Relaxed structures from a DFT study of the reaction N-H* + InMe3 → N-InMe2* + CH4 (first ligand exchange) on TiN(111), with a full layer of NH in the places of the next N

They can include metastable forms and reference structures, such as a clean host or a free molecule. Learned potentials proposed many of the starting structures, and made any amorphous part.

A slab (C2H17InN48O12Ti48), relaxed in r2SCAN+rVV10 with the first 48 atoms held:
128
Lattice="10.3475 0 0 -5.1737 8.9612 0 0 0 27.5" pbc="T T F"
O 1.725 0 6
O 6.898 0 6
O -0.862 1.494 6
O 4.311 1.494 6
O 1.725 2.987 6
O 6.898 2.987 6
O -0.862 4.481 6
O 4.311 4.481 6
O -3.449 5.974 6
O 1.725 5.974 6
O -0.862 7.468 6
O 4.312 7.468 6
Ti 3.449 0 6.95
Ti 8.623 0 6.95
Ti 0.862 1.494 6.95
Ti 6.036 1.494 6.95
Ti -1.725 2.987 6.95
Ti 3.449 2.987 6.95
Ti 0.862 4.481 6.95
Ti 6.036 4.481 6.95
Ti -1.725 5.974 6.95
Ti 3.449 5.974 6.95
Ti -4.311 7.468 6.95
Ti 0.862 7.468 6.95
N 0 0 8.169
N 5.174 0 8.169
N 2.587 1.494 8.169
N 7.761 1.494 8.169
N 0 2.987 8.169
N 5.174 2.987 8.169
N -2.587 4.481 8.169
N 2.587 4.481 8.169
N 0 5.974 8.169
N 5.174 5.974 8.169
N -2.587 7.468 8.169
N 2.587 7.468 8.169
Ti 1.725 0 9.389
Ti 6.898 0 9.389
Ti -0.862 1.494 9.389
Ti 4.311 1.494 9.389
Ti 1.725 2.987 9.389
Ti 6.898 2.987 9.389
Ti -0.862 4.481 9.389
Ti 4.311 4.481 9.389
Ti -3.449 5.974 9.389
Ti 1.725 5.974 9.389
Ti -0.862 7.468 9.389
Ti 4.312 7.468 9.389
N 3.452 0.005 10.61
N 0.86 1.493 10.605
N 6.035 1.496 10.614
N 3.45 2.989 10.611
N 8.62 2.986 10.613
N 0.863 4.48 10.61
N 6.04 4.48 10.613
N -1.721 5.974 10.608
N 3.451 5.971 10.611
N -4.311 7.466 10.609
N 0.861 7.471 10.612
N 3.445 8.959 10.612
Ti 5.177 0.002 11.84
Ti 10.344 0 11.825
Ti 2.576 1.495 11.827
Ti 7.757 1.489 11.836
Ti 0.003 2.983 11.829
Ti 5.173 2.992 11.846
Ti -2.574 4.487 11.836
Ti 2.584 4.486 11.836
Ti 0.003 5.976 11.836
Ti 5.17 5.974 11.838
Ti -2.579 7.47 11.815
Ti 2.587 7.458 11.828
N 9.482 1.492 13.047
N 1.733 2.986 13.046
N 6.9 5.965 13.044
N -0.861 7.465 13.05
N 4.305 7.469 13.045
N -3.448 8.958 13.036
N 6.89 0.01 13.059
N 4.31 1.498 13.054
N 6.896 2.983 13.059
N -0.854 4.478 13.051
N 4.306 4.486 13.057
N 1.73 5.976 13.056
Ti 0.845 4.468 14.245
Ti 3.449 0 14.274
Ti 0.851 1.493 14.269
Ti -1.723 2.989 14.282
Ti 3.45 2.972 14.282
Ti 6.029 4.458 14.315
Ti -1.718 5.978 14.284
Ti 3.461 5.974 14.291
Ti -4.3 7.473 14.256
Ti 0.871 7.461 14.285
Ti 3.452 8.955 14.282
Ti 6.015 1.532 14.369
N 2.572 1.476 15.329
N 5.192 5.99 15.328
N -2.585 7.468 15.349
N -5.169 8.957 15.345
N 7.771 1.489 15.36
N 0.004 2.984 15.352
N 5.177 2.99 15.353
N -2.578 4.487 15.356
N 0.014 5.964 15.361
N 2.591 7.464 15.363
N -0.005 8.952 15.36
N 2.649 4.478 15.496
H 2.003 4.735 16.243
H 2.507 1.423 16.338
H 5.222 6.103 16.334
H 7.794 1.495 16.375
H -0.001 2.973 16.367
H 7.76 4.476 16.37
H -0.06 5.992 16.373
H -2.604 7.48 16.364
H 2.587 7.473 16.378
H -5.151 8.949 16.36
H -0.028 8.936 16.375
In 4.159 3.613 17.142
H 3.603 1.041 18.091
H 5.992 5.457 18.171
H 4.367 6.163 18.241
H 2.174 2.057 18.347
C 3.267 2.038 18.383
C 4.941 5.243 18.378
H 3.567 2.211 19.418
H 4.852 4.943 19.423
